Relaxed surfaces of MoO2H (I4/m)

Miller indices refer to the conventional cell with roughly a = 10.9 Å, c = 3.2 Å. A slab's termination, or an adsorbate's site, needn't be the most stable one. Unless it was free, the lattice is the bulk crystal's, which may come from another functional.

A (301) slab (40 H, 40 Mo and 80 O atoms), relaxed in r2SCAN+U:
160
Lattice="10.7296 0 0 0 14.625 0 0 0 26.446" pbc="T T F"
H 3.049 1.409 7.468
H 8.413 8.722 7.468
Mo 10.073 4.839 7.819
Mo 4.71 12.151 7.819
O 1.427 4.376 8.004
O 6.793 11.69 8.004
O 8.253 5.949 8.148
H 4.713 5.988 8.097
O 2.889 13.26 8.148
H 10.078 13.302 8.095
O 0.674 1.487 8.201
H 6.778 1.577 8.166
O 6.039 8.801 8.202
H 1.413 8.888 8.166
O 3.441 1.755 8.278
O 8.806 9.067 8.278
O 10.677 6.562 8.411
O 5.313 13.875 8.41
H 7.513 5.422 8.458
H 2.15 12.732 8.459
Mo 1.954 6.238 8.619
Mo 7.319 13.552 8.619
Mo 9.615 1.293 8.704
Mo 4.251 8.605 8.703
O 7.377 1.125 8.767
O 9.26 3.356 8.768
O 4.161 6.394 8.772
O 2.013 8.437 8.766
O 3.896 10.668 8.767
O 9.526 13.707 8.77
Mo 1.832 2.771 9.298
Mo 7.198 10.084 9.298
Mo 3.798 0.067 9.591
Mo 9.162 7.379 9.591
H 3.851 4.518 10.178
H 9.218 11.832 10.179
O 3.226 3.93 10.62
O 1.848 6.567 10.579
O 8.592 11.244 10.621
O 7.213 13.88 10.579
O 0.552 3.722 10.742
H 6.36 3.964 10.674
O 5.917 11.035 10.742
H 0.995 11.276 10.674
O 2.301 1.165 10.771
O 4.938 1.33 10.79
O 9.172 1.534 10.786
Mo 9.254 3.791 10.816
O 7.665 8.478 10.771
O 10.303 8.642 10.791
O 3.807 8.846 10.785
Mo 3.89 11.103 10.816
Mo 6.956 1.271 10.936
Mo 1.592 8.583 10.936
O 9.107 5.829 11.03
O 3.744 13.141 11.03
O 7.048 3.473 11.13
O 1.684 10.785 11.13
H 1.61 0.626 11.162
H 6.974 7.941 11.163
H 9.803 1.125 11.382
H 4.438 8.437 11.381
Mo 1.729 4.993 11.873
Mo 7.094 12.306 11.873
Mo 3.697 2.3 12.101
Mo 9.062 9.613 12.101
H 3.751 6.674 12.547
H 9.116 13.988 12.546
O 7.048 1.465 12.984
O 9.13 3.855 13.007
H 6.202 6.061 12.971
O 1.684 8.777 12.984
O 3.765 11.167 13.006
H 0.838 13.372 12.971
Mo 9.187 6.081 13.089
O 3.168 6.16 13.11
Mo 3.823 13.393 13.089
O 8.534 13.474 13.11
O 4.878 3.583 13.237
O 0.486 5.98 13.21
O 10.243 10.896 13.236
O 5.852 13.293 13.209
O 2.196 3.402 13.336
O 7.561 10.716 13.336
Mo 6.907 3.483 13.357
O 6.964 5.709 13.44
Mo 1.543 10.795 13.357
O 1.6 13.021 13.439
O 3.681 0.786 13.462
H 9.892 3.504 13.475
O 9.045 8.099 13.462
H 4.527 10.815 13.475
H 1.613 2.888 13.9
H 6.978 10.202 13.899
Mo 1.667 7.263 14.345
Mo 7.033 14.576 14.345
Mo 3.635 4.57 14.573
Mo 9.001 11.883 14.573
H 0.926 1.126 15.064
H 6.292 8.439 15.065
H 9.119 1.625 15.284
O 9.046 6.091 15.316
H 3.755 8.935 15.283
O 3.681 13.403 15.316
O 6.986 3.735 15.416
O 1.622 11.047 15.416
Mo 3.773 0.98 15.51
Mo 9.138 8.293 15.51
Mo 6.84 5.773 15.63
Mo 1.476 13.085 15.63
O 1.558 0.717 15.66
O 5.791 0.921 15.656
O 8.429 1.087 15.675
O 4.813 5.841 15.704
O 6.923 8.03 15.661
O 0.426 8.234 15.655
O 3.064 8.398 15.675
O 10.178 13.154 15.704
O 2.138 5.632 15.825
H 9.735 5.6 15.772
H 4.37 12.912 15.772
O 7.504 12.946 15.826
O 3.516 2.996 15.867
O 8.881 10.309 15.867
H 1.512 5.044 16.267
H 6.878 12.358 16.268
Mo 6.932 2.184 16.855
Mo 1.568 9.497 16.855
Mo 3.532 6.792 17.148
Mo 8.898 14.105 17.148
Mo 1.114 0.958 17.742
O 3.352 1.126 17.679
O 1.204 3.169 17.676
O 6.834 6.208 17.679
Mo 6.479 8.272 17.743
O 8.717 8.439 17.68
O 6.569 10.482 17.674
O 1.47 13.52 17.678
Mo 3.41 3.324 17.827
Mo 8.776 10.638 17.827
O 5.417 3.001 18.036
H 8.58 4.144 17.987
O 0.052 10.314 18.035
H 3.217 11.454 17.988
O 7.288 0.497 18.168
O 10.056 0.764 18.245
O 1.923 7.809 18.168
O 4.691 8.075 18.244
H 3.951 0.674 18.28
O 7.841 3.616 18.298
H 9.316 7.988 18.28
O 2.477 10.927 18.298
H 6.016 10.888 18.349
H 0.651 3.574 18.351
O 3.936 5.186 18.442
O 9.302 12.5 18.442
Mo 6.02 4.725 18.627
Mo 0.656 12.037 18.627
H 7.681 0.842 18.978
H 2.317 8.154 18.978

A (211) slab (32 H, 32 Mo and 64 O atoms), relaxed in r2SCAN+U with the first 48 atoms held:
128
Lattice="11.2293 0 0 1.9545 12.4579 0 0 0 25.368" pbc="T T F"
Mo 10.21 4.212 10.621
Mo 5.573 10.441 10.621
Mo 7.611 2.017 10.835
Mo 2.974 8.246 10.835
Mo 2.585 4.618 11.103
Mo 9.177 10.847 11.103
O 5.669 2.39 11.312
H 7.372 4.704 11.348
O 12.261 8.619 11.312
H 2.735 10.933 11.348
O 8.113 4.098 11.44
O 10.523 6.101 11.407
O 3.475 10.327 11.44
O 5.886 12.33 11.407
H 5.036 5.77 11.557
H 11.628 11.999 11.557
O 3.077 2.65 12.087
O 4.493 5.188 12.095
O 9.668 8.879 12.087
O 11.085 11.417 12.095
H 2.533 2.068 12.626
H 9.125 8.296 12.626
O 10.686 3.739 12.742
O 6.048 9.968 12.742
O 8.275 1.736 12.776
H 11.426 3.134 12.834
O 3.638 7.965 12.776
H 6.789 9.363 12.834
O 1.9 5.448 12.871
O 8.492 11.677 12.871
Mo 4.984 3.22 13.08
Mo 11.576 9.449 13.08
Mo 11.187 5.821 13.347
Mo 6.55 12.05 13.347
Mo 8.588 3.625 13.562
Mo 3.951 9.854 13.562
Mo 3.562 6.226 13.829
Mo 10.154 12.455 13.829
O 6.646 3.998 14.038
O 2.009 10.227 14.038
H 1.757 0.083 14.075
O 4.909 1.481 14.133
H 8.349 6.312 14.075
O 11.501 7.71 14.133
O 9.09 5.707 14.166
O 4.453 11.936 14.166
H 10.65 1.149 14.283
H 6.013 7.378 14.283
H 4.565 5.903 6.869
H 11.158 12.13 6.87
O 11.361 2.072 7.292
O 6.723 8.301 7.292
O 1.14 4.863 7.569
O 7.732 11.091 7.569
O 8.915 0.054 7.703
O 4.277 6.284 7.703
Mo 10.502 5.799 7.986
Mo 5.865 12.028 7.985
Mo 9.607 2.14 8.1
Mo 4.969 8.37 8.1
Mo 6.734 0.341 8.165
Mo 2.096 6.571 8.166
Mo 1.508 2.993 8.349
H 6.962 3.074 8.343
Mo 8.1 9.221 8.349
H 2.323 9.304 8.344
O 4.967 1.277 8.514
O 11.558 7.507 8.513
O 7.477 2.33 8.664
O 9.564 4.099 8.654
O 2.838 8.56 8.664
O 4.926 10.329 8.654
H 4.06 4.184 8.837
H 10.651 10.412 8.837
O 2.329 0.967 8.99
O 8.921 7.195 8.991
H 1.646 0.381 9.331
O 3.462 3.623 9.35
H 8.237 6.61 9.332
O 10.054 9.852 9.35
O 7.277 0.141 10.084
O 2.64 6.37 10.084
O 9.742 2.009 10.219
O 0.938 3.732 10.18
O 5.105 8.238 10.218
O 7.53 9.961 10.18
Mo 4.023 1.674 10.302
Mo 10.615 7.903 10.302
H 10.43 1.434 10.563
H 5.793 7.663 10.562
O 10.134 0.536 14.836
O 4.087 4.323 14.806
O 5.497 6.764 14.835
O 10.679 10.552 14.805
O 9.422 3.278 15.331
O 4.784 9.507 15.331
H 3.544 3.788 15.391
H 10.135 10.018 15.39
H 1.164 4.666 15.527
O 11.703 5.33 15.468
H 7.756 10.894 15.527
O 7.066 11.559 15.468
O 7.616 0.931 15.626
O 2.978 7.16 15.626
Mo 6.036 4.779 15.903
Mo 12.628 11.008 15.904
Mo 5.597 1.239 16.016
Mo 12.189 7.469 16.016
Mo 9.6 5.082 16.256
Mo 4.963 11.311 16.256
Mo 9.291 1.686 16.508
Mo 4.653 7.915 16.508
O 7.653 5.361 16.576
O 3.016 11.591 16.576
O 5.771 3.109 16.701
O 12.362 9.338 16.702
O 3.595 0.878 16.774
O 10.188 7.106 16.775
H 3.166 1.408 17.447
O 5.046 5.993 17.425
H 9.754 7.639 17.442
O 11.637 12.221 17.425
O 9.751 3.387 17.739
O 5.114 9.616 17.738
H 4.373 5.532 17.93
H 10.962 11.762 17.928
H 9.707 3.456 18.694
H 5.072 9.685 18.694

A (001) slab (32 H, 32 Mo and 64 O atoms), relaxed in r2SCAN+U:
128
Lattice="10.7296 0 0 0 10.7296 0 0 0 26.1745" pbc="T T F"
H 1.881 1.569 6.629
H 9.16 1.881 6.629
H 1.569 8.848 6.629
H 8.848 9.16 6.629
O 4.594 1.045 7.242
O 9.685 4.594 7.242
O 1.045 6.136 7.242
O 6.136 9.685 7.242
Mo 6.585 1.044 7.504
O 8.702 1.761 7.464
O 1.761 2.028 7.464
Mo 1.044 4.144 7.504
Mo 9.685 6.585 7.504
O 8.969 8.702 7.464
O 2.028 8.969 7.464
Mo 4.144 9.685 7.504
O 6.785 2.944 8.748
O 2.944 3.945 8.748
O 7.785 6.785 8.748
O 3.945 7.785 8.748
H 6.039 3.549 8.779
H 3.549 4.69 8.779
H 7.18 6.039 8.779
H 4.69 7.18 8.779
Mo 3.392 1.711 8.869
Mo 9.019 3.392 8.869
Mo 1.711 7.338 8.869
Mo 7.338 9.019 8.869
O 7.237 0.297 9.208
O 0.297 3.493 9.208
O 10.433 7.237 9.208
O 3.493 10.433 9.208
H 1.328 1.206 10.501
H 9.523 1.328 10.501
O 4.758 1.824 10.496
O 8.906 4.758 10.496
O 1.824 5.972 10.496
O 5.972 8.906 10.496
H 1.206 9.401 10.501
H 9.401 9.523 10.501
Mo 6.8 1.679 10.642
O 2.088 1.777 10.636
O 8.953 2.088 10.636
Mo 1.679 3.929 10.642
Mo 9.051 6.8 10.642
O 1.777 8.641 10.636
O 8.641 8.953 10.636
Mo 3.929 9.051 10.642
Mo 3.643 1.573 12.219
Mo 9.156 3.643 12.219
Mo 1.573 7.087 12.219
Mo 7.087 9.156 12.219
O 7.072 0.473 12.289
O 6.923 3.19 12.25
O 0.473 3.657 12.289
O 3.19 3.807 12.25
H 6.208 3.827 12.313
H 3.827 4.522 12.313
H 6.903 6.208 12.313
H 4.522 6.903 12.313
O 7.54 6.923 12.25
O 10.257 7.072 12.289
O 3.807 7.54 12.25
O 3.657 10.257 12.289
H 1.537 0.843 13.843
H 9.887 1.537 13.843
H 0.843 9.193 13.843
H 9.193 9.887 13.843
O 2.174 1.558 13.905
O 4.892 1.708 13.865
Mo 6.938 1.721 13.935
O 9.172 2.174 13.905
Mo 1.721 3.791 13.935
O 9.021 4.892 13.865
O 1.708 5.838 13.865
Mo 9.009 6.938 13.935
O 1.558 8.555 13.905
Mo 3.791 9.009 13.935
O 5.838 9.021 13.865
O 8.555 9.172 13.905
Mo 3.686 1.436 15.512
O 7.142 3.276 15.518
O 3.276 3.588 15.518
Mo 9.294 3.686 15.512
Mo 1.436 7.043 15.512
O 7.454 7.142 15.518
O 3.588 7.454 15.518
Mo 7.043 9.294 15.512
O 7.187 0.607 15.658
O 0.607 3.542 15.658
H 6.57 4.035 15.652
H 4.035 4.16 15.652
H 6.695 6.57 15.652
H 4.16 6.695 15.652
O 10.123 7.187 15.658
O 3.542 10.123 15.658
O 5.068 1.873 16.947
O 8.856 5.068 16.947
O 1.873 5.662 16.947
O 5.662 8.856 16.947
Mo 7.076 1.973 17.285
Mo 1.973 3.654 17.285
Mo 8.757 7.076 17.285
Mo 3.654 8.757 17.285
H 1.815 0.674 17.374
O 2.42 1.42 17.406
H 10.056 1.815 17.374
O 9.31 2.42 17.406
O 1.42 8.309 17.406
H 0.674 8.914 17.374
O 8.309 9.31 17.406
H 8.914 10.056 17.374
Mo 4.32 1.22 18.65
O 3.602 3.336 18.692
O 7.393 3.602 18.692
Mo 9.509 4.32 18.65
Mo 1.22 6.409 18.65
O 3.336 7.127 18.692
O 7.127 7.393 18.692
Mo 6.409 9.509 18.65
O 6.41 0.771 18.912
O 0.771 4.32 18.912
O 9.959 6.41 18.912
O 4.32 9.959 18.912
H 6.933 3.483 19.526
H 3.483 3.797 19.526
H 7.246 6.933 19.526
H 3.797 7.246 19.526

A (121) slab (32 H, 32 Mo and 64 O atoms), relaxed in r2SCAN+U:
128
Lattice="11.2293 0 0 -1.9545 12.4579 0 0 0 25.4824" pbc="T T F"
H 3.961 3.006 6.824
H 8.597 9.234 6.824
O 1.674 5.409 7.473
O 6.311 11.638 7.473
O 5.772 0.648 7.81
O 3.77 2.997 7.764
O -0.82 6.877 7.81
O 8.407 9.225 7.764
H 10.24 1.413 7.973
H 3.649 7.641 7.975
Mo 7.619 0.68 8.215
Mo 1.027 6.909 8.215
H 6.589 3.385 8.3
H -0.003 9.614 8.3
Mo 1.77 3.536 8.438
Mo 6.406 9.764 8.438
O 9.565 1.614 8.629
O 2.973 7.843 8.63
O 7.267 2.943 8.821
O 0.675 9.172 8.821
Mo 4.164 1.158 8.85
Mo 8.801 7.387 8.85
Mo 9.339 3.7 9.201
Mo 2.747 9.929 9.201
O 0.035 4.065 9.577
O 4.672 10.293 9.577
O 2.182 1.774 9.729
O 6.819 8.002 9.729
O 8.659 5.55 9.785
O 2.067 11.779 9.785
H 1.522 1.095 9.881
H 6.16 7.322 9.881
O 7.338 0.705 10.21
H 3.252 5.362 10.204
O 0.746 6.934 10.21
H 7.889 11.59 10.203
O 4.704 2.252 10.451
O 2.683 4.64 10.482
O 9.342 8.481 10.451
O 7.32 10.868 10.482
Mo 6.661 2.524 10.915
Mo 0.069 8.753 10.915
H 5.456 4.967 11.039
H -1.136 11.196 11.04
O 8.774 3.244 11.172
Mo 0.7 5.153 11.217
O 2.181 9.472 11.172
Mo 5.337 11.382 11.217
Mo 3.033 2.738 11.55
Mo 7.67 8.967 11.55
O 6.169 4.582 11.557
O -0.423 10.811 11.557
H 9.488 2.821 11.656
H 2.896 9.049 11.656
Mo 8.268 5.365 11.818
Mo 1.676 11.594 11.818
O 10.219 5.641 12.288
O 3.627 11.87 12.288
O 2.917 0.933 12.527
O 1.109 3.335 12.465
O 7.555 7.162 12.527
O 5.746 9.564 12.465
H 0.521 2.606 12.672
H 5.158 8.834 12.672
H 8.754 0.611 12.811
H 2.162 6.84 12.811
O 6.357 2.284 12.955
O 1.574 6.111 13.018
O -0.235 8.513 12.955
O 6.211 12.339 13.018
O 3.694 3.805 13.194
O 8.331 10.034 13.194
Mo 5.644 4.081 13.665
Mo -0.948 10.31 13.665
H 11.016 0.396 13.826
H 4.424 6.626 13.826
Mo 6.242 0.479 13.933
O 7.743 4.864 13.926
Mo -0.35 6.708 13.933
O 1.151 11.092 13.926
Mo 1.983 4.293 14.265
O 5.139 6.202 14.31
Mo 6.62 10.522 14.265
O -1.453 12.431 14.31
H 8.456 4.479 14.443
H 1.864 10.708 14.443
Mo 2.613 0.693 14.568
Mo 7.251 6.922 14.567
O 4.57 0.965 15.031
O 0.001 4.807 15
O 9.208 7.194 15.031
O 4.637 11.035 15
O 1.937 2.512 15.273
H -0.568 4.085 15.28
O 6.574 8.741 15.273
H 4.069 10.313 15.279
H 7.753 2.122 15.601
H 1.161 8.352 15.601
O 5.254 3.896 15.697
O -1.339 10.125 15.698
O 7.093 1.443 15.754
O 0.501 7.673 15.754
O 2.648 5.381 15.905
O 7.285 11.61 15.906
Mo 4.574 5.746 16.282
Mo 9.211 11.975 16.282
Mo 5.111 2.058 16.632
Mo 9.748 8.287 16.632
O 2.007 0.273 16.661
O 6.645 6.502 16.661
O 10.939 1.603 16.854
O 4.347 7.832 16.853
Mo 0.914 5.911 17.044
Mo 5.551 12.139 17.044
H 7.323 6.061 17.182
H 0.731 12.29 17.182
Mo 1.656 2.537 17.268
Mo 6.293 8.766 17.268
H 10.264 1.804 17.509
H 3.672 8.034 17.507
O 5.504 0.22 17.718
O 3.503 2.569 17.672
O 10.142 6.449 17.718
O 8.14 8.797 17.673
O 1.009 4.037 18.009
O 5.646 10.265 18.009
H 5.314 0.211 18.658
H 9.952 6.44 18.659

A (231) slab (40 H, 40 Mo and 80 O atoms), relaxed in r2SCAN+U:
160
Lattice="12.6103 0 0 -5.2215 13.6611 0 0 0 25.9913" pbc="T T F"
O 4.309 3.028 7.587
O 8.003 9.859 7.588
H 4.832 5.94 7.706
H -4.083 12.771 7.707
O 7.045 2.006 7.831
O -1.871 8.836 7.831
H 0.599 6.624 7.971
H 4.293 13.455 7.97
Mo 2.48 3.269 8.312
Mo 6.02 3.388 8.308
Mo 6.175 10.101 8.312
Mo -2.896 10.219 8.308
O 0.363 3.714 8.548
O 5.322 5.586 8.452
O 4.058 10.545 8.547
O -3.594 12.416 8.453
H 8.562 4.41 8.601
H -0.353 11.24 8.601
H -0.177 2.949 8.767
H 3.517 9.781 8.766
O 0.333 6.822 8.873
O 4.028 13.653 8.872
Mo 7.112 0.297 9.091
O 7.752 4.589 9.089
Mo -1.804 7.127 9.091
O -1.163 11.419 9.09
O 2.241 1.53 9.193
Mo 7.107 6.648 9.187
O 5.935 8.361 9.193
Mo -1.808 13.479 9.187
O 2.5 4.847 9.472
O 6.194 11.678 9.472
O 5.114 0.651 9.766
O 8.809 7.481 9.766
H 11.522 0.739 9.952
H 2.605 7.569 9.952
O 5.267 3.641 10.154
Mo 0.538 5.105 10.19
O -3.649 10.471 10.154
Mo 4.233 11.936 10.189
Mo 4.228 5.411 10.404
Mo 7.923 12.241 10.404
O 12.21 0.559 10.606
O 3.294 7.39 10.606
H 10.412 4.858 10.744
O -1.563 5.573 10.657
H 1.496 11.69 10.744
O 2.132 12.404 10.657
H 7.865 2.517 10.879
H -1.051 9.346 10.879
O 6.116 6.428 11.026
O -2.799 13.259 11.026
O 7.374 1.731 11.138
O -1.543 8.561 11.137
Mo 1.474 1.67 11.162
Mo 5.168 8.501 11.162
Mo 5.222 1.985 11.356
O 0.458 3.422 11.409
Mo 8.916 8.815 11.356
O 4.152 10.253 11.408
H 6.696 6.229 11.766
O 0.708 6.447 11.797
H -2.219 13.059 11.766
O 4.403 13.278 11.797
O 3.245 2.324 11.907
O 6.939 9.154 11.907
H 9.817 2.415 12.12
H 0.901 9.246 12.12
O 3.51 5.315 12.327
O 7.205 12.145 12.327
Mo -1.187 6.823 12.477
Mo 2.508 13.654 12.477
Mo 11.352 0.237 12.64
Mo 2.436 7.068 12.639
O 10.453 2.262 12.825
O 1.536 9.093 12.825
O 5.568 0.379 12.864
H 6.013 4.06 12.943
O 9.262 7.209 12.864
H -2.903 10.889 12.943
H 8.764 6.409 13.048
H -0.151 13.24 13.048
O 5.516 3.259 13.127
O -3.4 10.089 13.127
O 0.631 1.375 13.166
O 4.325 8.206 13.166
Mo -0.268 3.4 13.352
Mo 3.426 10.231 13.352
Mo 3.354 3.645 13.514
Mo 7.048 10.475 13.514
O -1.343 5.153 13.665
O 2.351 11.984 13.664
H 1.267 1.222 13.872
H 4.961 8.053 13.871
O 7.839 1.314 14.084
O -1.077 8.144 14.084
O 1.459 4.021 14.194
H 8.081 4.239 14.225
O 5.153 10.852 14.194
H -0.835 11.07 14.225
O 10.626 0.215 14.583
Mo 5.861 1.653 14.635
O 1.71 7.046 14.583
Mo -3.055 8.483 14.635
Mo 9.609 1.967 14.829
Mo 0.693 8.798 14.829
O 3.71 1.907 14.854
O 7.404 8.737 14.854
O 8.662 4.04 14.965
O -0.255 10.871 14.965
H 3.219 1.122 15.112
H 6.913 7.952 15.112
H 4.366 5.61 15.248
H -4.55 12.439 15.248
O 3.73 4.895 15.334
O 7.425 11.725 15.334
O -1.126 3.078 15.385
O 2.568 9.909 15.385
Mo 10.55 5.058 15.587
Mo 1.633 11.888 15.587
Mo 1.629 5.363 15.802
O 9.51 6.827 15.837
Mo 5.323 12.193 15.802
O 0.595 13.658 15.837
H -0.438 2.899 16.039
H 3.256 9.73 16.039
O 5.969 2.987 16.225
O -2.947 9.817 16.225
O -0.332 5.621 16.519
O 3.362 12.451 16.519
O 8.843 2.107 16.798
Mo 7.67 3.82 16.805
O -0.074 8.938 16.798
Mo -1.246 10.651 16.804
Mo 3.971 3.341 16.9
O 7.025 5.879 16.902
Mo 7.665 10.171 16.9
O -1.891 12.71 16.902
O 1.834 3.646 17.119
O 5.528 10.476 17.119
H 11.26 0.687 17.225
H 2.344 7.519 17.224
H 6.216 6.058 17.39
O 1.804 6.754 17.444
H -2.701 12.889 17.39
O 5.499 13.584 17.444
O 9.456 4.882 17.539
O 0.54 11.713 17.538
Mo 5.063 0.249 17.683
Mo 8.603 0.368 17.679
Mo 8.758 7.08 17.683
Mo -0.313 7.199 17.679
H 1.569 3.844 18.02
H 5.263 10.674 18.021
O 4.038 1.632 18.161
O 7.732 8.462 18.161
H 9.945 4.528 18.285
H 1.029 11.358 18.284
O 6.774 0.609 18.404
O -2.141 7.44 18.404
